Relaxed structures from a DFT study of the gas-phase oxidative addition Ir(CH2CHCH2)(CO)2 + NH3 → IrH(CH2CHCH2)(NH2)(CO)2

They can include metastable forms and fragments. Learned potentials proposed many of the starting structures.

A free molecule (5 C, 8 H, 1 Ir, 1 N and 2 O atoms, singlet), relaxed in ωB97X-D3(BJ):
17
pbc="F F F"
Ir 0.155 0.621 -0.142
C 0.485 -0.711 1.549
H 0.633 -0.323 2.56
H 1.255 -1.39 1.173
C -0.872 -0.906 1.123
H -1.668 -0.499 1.76
C -1.214 -1.253 -0.191
H -0.551 -1.892 -0.777
H -2.267 -1.208 -0.483
C -0.81 1.942 0.836
O -1.335 2.769 1.42
C -0.111 1.428 -1.856
O -0.219 1.882 -2.895
H 1.468 1.499 0.118
N 1.433 -0.74 -1.08
H 2.386 -0.394 -1.043
H 1.232 -0.826 -2.073
